Relaxed structures: TiS2I2

Sheets with different numbers of (001) layers were taken from layered TiS2I2, stacked as in the bulk. Indices refer to the conventional cell of the ordered crystal (C2/m). Each sheet stands free in vacuum, and its atoms and in-plane lattice relaxed.

A sheet of TiS2I2 (C2/m), 1 layer, relaxed in r2SCAN+D3(BJ) (our DFT code):
10
Lattice="6.9027 0.0103 0 -3.245 6.0924 0 0 0 16.9211" pbc="T T F"
S 3.598 6.002 6.536
I 3.253 0.778 6.796
I -0.847 3.236 6.796
S 2.764 4.611 7.754
Ti 5.552 0.82 8.461
Ti -1.894 5.283 8.461
S 0.894 1.491 9.167
I 4.505 2.867 10.125
I 0.405 5.325 10.125
S 0.06 0.1 10.385

A sheet of TiS2I2 (C2/m), 1 layer, relaxed in rVV10 (our DFT code):
10
Lattice="6.9557 -0.0087 0 -3.2867 6.1302 0 0 0 16.9211" pbc="T T F"
S 3.609 6.022 6.507
I 3.275 0.797 6.778
I -0.841 3.264 6.778
S 2.762 4.608 7.742
Ti 5.598 0.805 8.461
Ti -1.929 5.317 8.461
S 0.907 1.513 9.179
I 4.51 2.857 10.143
I 0.394 5.325 10.143
S 0.06 0.1 10.414

A sheet of TiS2I2 (C2/m), 1 layer, relaxed in HSE06+D3 (VASP):
10
Lattice="6.8949 -0.0006 0 -3.251 6.0804 0 0 0 16.9211" pbc="T T F"
S 3.581 5.975 6.556
I 3.248 0.727 6.808
I -0.89 3.207 6.808
S 2.759 4.603 7.768
Ti 5.546 0.808 8.461
Ti -1.902 5.272 8.461
S 0.885 1.476 9.153
I 4.534 2.873 10.113
I 0.396 5.353 10.113
S 0.063 0.104 10.365

A sheet of TiS2I2 (C2/m), 2 layers, relaxed in r2SCAN+D3(BJ) (our DFT code):
20
Lattice="6.8988 0.0102 0 -3.2433 6.0889 0 0 0 23.7383" pbc="T T F"
S 3.602 6.01 6.505
I 3.251 0.783 6.763
I -0.843 3.236 6.763
S 2.764 4.612 7.713
Ti 5.552 0.822 8.428
Ti -1.892 5.284 8.428
S 0.896 1.494 9.15
I 4.49 2.864 10.073
I 0.409 5.31 10.073
S 0.058 0.097 10.359
S 2.261 3.772 13.38
I 4.728 1.015 13.665
I -1.333 4.648 13.665
S 1.423 2.375 14.588
Ti 3.665 3.057 15.31
Ti 0.968 4.673 15.31
S 3.21 5.356 16.025
I 3.161 0.633 16.975
I -0.932 3.086 16.975
S 2.372 3.958 17.233

A sheet of TiS2I2 (C2/m), 2 layers, relaxed in rVV10 (our DFT code):
20
Lattice="6.9554 -0.0042 0 -3.2826 6.132 0 0 0 23.7383" pbc="T T F"
S 3.621 6.041 6.504
I 3.275 0.799 6.772
I -0.839 3.265 6.772
S 2.768 4.619 7.726
Ti 5.602 0.811 8.455
Ti -1.926 5.323 8.455
S 0.909 1.517 9.192
I 4.489 2.856 10.116
I 0.402 5.305 10.116
S 0.057 0.095 10.418
S 2.273 3.792 13.32
I 4.796 1.027 13.622
I -1.355 4.714 13.622
S 1.421 2.37 14.546
Ti 3.683 3.072 15.283
Ti 0.973 4.696 15.283
S 3.234 5.396 16.013
I 3.169 0.622 16.966
I -0.945 3.087 16.966
S 2.381 3.973 17.235

A sheet of TiS2I2 (C2/m), 3 layers, relaxed in r2SCAN+D3(BJ) (our DFT code):
30
Lattice="6.8965 0.0106 0 -3.2418 6.0871 0 0 0 30.5556" pbc="T T F"
S 3.603 6.011 6.489
I 3.252 0.786 6.747
I -0.84 3.238 6.747
S 2.765 4.613 7.695
Ti 5.552 0.824 8.411
Ti -1.891 5.284 8.411
S 0.896 1.496 9.134
I 4.488 2.863 10.056
I 0.409 5.308 10.056
S 0.058 0.097 10.342
S 2.268 3.784 13.349
I 4.731 1.019 13.634
I -1.332 4.653 13.634
S 1.426 2.379 14.545
Ti 3.664 3.061 15.278
Ti 0.972 4.675 15.278
S 3.211 5.357 16.01
I 3.147 0.629 16.922
I -0.929 3.072 16.922
S 2.368 3.951 17.206
S 0.923 1.541 20.214
I 4.227 2.428 20.5
I 0.148 4.873 20.5
S 0.085 0.142 21.421
Ti 2.327 0.825 22.144
Ti -0.369 2.441 22.144
S 1.872 3.123 22.86
I 4.627 0.863 23.809
I -1.42 4.487 23.809
S 1.034 1.725 24.067

A sheet of TiS2I2 (C2/m), 3 layers, relaxed in rVV10 (our DFT code):
30
Lattice="6.9548 -0.0028 0 -3.2811 6.1322 0 0 0 30.5556" pbc="T T F"
S 3.622 6.043 6.521
I 3.274 0.8 6.789
I -0.838 3.264 6.789
S 2.768 4.619 7.74
Ti 5.601 0.811 8.472
Ti -1.925 5.322 8.472
S 0.908 1.515 9.211
I 4.486 2.855 10.131
I 0.403 5.302 10.131
S 0.055 0.092 10.435
S 2.283 3.808 13.318
I 4.797 1.028 13.619
I -1.355 4.715 13.619
S 1.424 2.375 14.527
Ti 3.682 3.077 15.278
Ti 0.978 4.698 15.278
S 3.237 5.4 16.029
I 3.144 0.616 16.937
I -0.939 3.063 16.937
S 2.378 3.967 17.238
S 0.931 1.554 20.121
I 4.258 2.473 20.425
I 0.174 4.921 20.425
S 0.078 0.131 21.345
Ti 2.34 0.833 22.084
Ti -0.369 2.457 22.084
S 1.892 3.157 22.815
I 4.668 0.844 23.766
I -1.456 4.514 23.766
S 1.038 1.732 24.035

A sheet of TiS2I2 (C2/m), 3 layers, relaxed in HSE06+D3 (VASP):
30
Lattice="6.8856 -0.0032 0 -3.2488 6.0709 0 0 0 30.5556" pbc="T T F"
S 3.574 5.964 6.283
I 3.239 0.724 6.534
I -0.889 3.198 6.534
S 2.749 4.587 7.489
Ti 5.537 0.8 8.188
Ti -1.905 5.26 8.188
S 0.883 1.474 8.892
I 4.513 2.857 9.829
I 0.392 5.327 9.829
S 0.058 0.097 10.096
S 2.25 3.754 13.371
I 4.679 0.984 13.637
I -1.338 4.591 13.637
S 1.422 2.372 14.568
Ti 3.652 3.043 15.278
Ti 0.962 4.655 15.278
S 3.192 5.325 15.988
I 3.183 0.642 16.918
I -0.934 3.11 16.918
S 2.364 3.943 17.185
S 0.919 1.533 20.46
I 4.221 2.371 20.726
I 0.101 4.841 20.726
S 0.094 0.156 21.664
Ti 2.325 0.827 22.368
Ti -0.367 2.44 22.368
S 1.864 3.11 23.067
I 4.623 0.903 24.021
I -1.383 4.503 24.021
S 1.039 1.734 24.272
